Relaxed surfaces of Y2GaSn (P21/m)

Miller indices refer to the conventional cell with roughly a = 5.9 Å, b = 4.1 Å, c = 8.6 Å, beta = 107.6°. A slab's termination, or an adsorbate's site, needn't be the most stable one. Unless it was free, the lattice is the bulk crystal's, which may come from another functional.

A (10-1) slab (6 Ga, 6 Sn and 12 Y atoms), relaxed in PBEsol:
24
Lattice="4.0935 0 0 0 8.8237 0 0 0 29.4306" pbc="T T F"
Y 3.07 3.226 7.819
Y 3.07 7.802 7.826
Sn 1.023 5.517 8.162
Ga 1.023 1.103 8.271
Ga 3.07 5.514 10.073
Sn 3.07 1.098 10.151
Y 1.023 3.388 10.719
Y 1.023 7.635 10.77
Y 3.07 5.564 13.141
Y 3.07 1.033 13.227
Sn 1.023 3.314 13.814
Ga 1.023 7.701 13.77
Sn 3.07 7.675 15.617
Ga 3.07 3.289 15.661
Y 1.023 1.133 16.203
Y 1.023 5.426 16.29
Y 3.07 3.355 18.66
Y 3.07 7.601 18.712
Sn 1.023 1.069 19.28
Ga 1.023 5.476 19.358
Ga 3.07 1.064 21.16
Sn 3.07 5.473 21.269
Y 1.023 3.188 21.604
Y 1.023 7.764 21.612

A (111) slab (8 Ga, 8 Sn and 16 Y atoms), relaxed in PBEsol:
32
Lattice="7.2107 0 0 0.1525 9.5219 0 0 0 24.9491" pbc="T T F"
Sn 5.586 8.923 7.564
Ga 1.984 4.15 7.768
Y 4.161 6.121 7.883
Y 0.569 1.325 7.989
Y 4.128 2.141 8.441
Sn 6.526 4.16 8.44
Y 0.659 6.96 8.535
Ga 3.011 8.926 8.529
Ga 6.744 2.329 10.576
Sn 3.198 7.065 10.606
Y 1.785 4.276 10.712
Y 5.563 9.072 10.749
Y 1.802 0.423 11.263
Y 5.571 5.21 11.359
Sn 4.162 2.438 11.498
Ga 0.581 7.245 11.495
Ga 4.458 0.555 13.454
Sn 0.878 5.362 13.451
Y 6.68 2.589 13.59
Y 3.238 7.377 13.686
Y 3.255 3.523 14.237
Y 6.84 8.249 14.2
Sn 1.841 0.734 14.343
Ga 5.506 5.471 14.373
Y 4.38 0.839 16.414
Ga 2.181 8.396 16.42
Sn 5.724 3.639 16.509
Y 0.911 5.659 16.508
Y 4.471 6.474 16.96
Y 0.879 1.678 17.067
Ga 3.055 3.65 17.181
Sn 6.817 8.398 17.385

A (012) slab (8 Ga, 8 Sn and 16 Y atoms), relaxed in PBEsol:
32
Lattice="5.9362 0 0 -2.6375 11.576 0 0 0 24.9751" pbc="T T F"
Sn 3.052 9.797 7.545
Ga 1.343 4.105 7.811
Y 1.562 7.014 7.914
Y -0.042 1.245 7.996
Sn 2.926 1.959 8.468
Y 4.4 4.695 8.529
Ga -1.36 7.736 8.54
Y 0.085 10.384 8.468
Ga 1.329 1.022 10.597
Sn 2.965 6.77 10.611
Y 3.23 9.865 10.729
Y 1.513 3.993 10.759
Y 0.044 7.505 11.28
Y 4.4 1.776 11.369
Ga 4.668 4.777 11.514
Sn 0.321 10.594 11.513
Sn 2.977 3.877 13.462
Ga -1.37 9.694 13.461
Y 1.536 1.119 13.606
Y 3.255 6.966 13.696
Y 0.069 4.606 14.246
Y 1.785 10.478 14.216
Ga 4.607 1.873 14.378
Sn 0.334 7.701 14.365
Ga -1.278 6.735 16.435
Y -1.102 9.776 16.446
Sn 3.01 0.936 16.507
Y 3.214 4.087 16.507
Y 0.042 1.65 16.979
Y 1.736 7.457 17.061
Ga 1.955 10.366 17.164
Sn 0.247 4.674 17.43

A (20-1) slab (8 Ga, 8 Sn and 16 Y atoms), relaxed in PBEsol:
32
Lattice="4.0935 0 0 0 16.3812 0 0 0 27.3775" pbc="T T F"
Sn 1.023 5.851 7.624
Y 3.07 3.528 7.997
Ga 1.023 1.663 9.149
Y 1.023 8.454 9.347
Ga 3.07 6.283 9.425
Y 3.07 15.901 9.391
Sn 1.023 13.871 10.457
Y 1.023 4.586 10.743
Y 3.07 11.546 10.766
Sn 3.07 2.261 10.923
Ga 1.023 9.738 11.98
Y 3.07 7.484 12.184
Y 1.023 0.334 12.27
Ga 3.07 14.467 12.263
Y 1.023 12.639 13.523
Sn 1.023 5.607 13.63
Sn 3.07 10.295 13.748
Y 3.07 3.263 13.854
Ga 1.023 1.435 15.114
Y 3.07 15.568 15.107
Y 1.023 8.418 15.193
Ga 3.07 6.164 15.398
Sn 1.023 13.641 16.455
Y 1.023 4.356 16.611
Y 3.07 11.316 16.635
Sn 3.07 2.032 16.921
Y 1.023 0.001 17.986
Y 3.07 7.448 18.031
Ga 1.023 9.619 17.953
Ga 3.07 14.239 18.228
Y 1.023 12.374 19.38
Sn 3.07 10.051 19.754
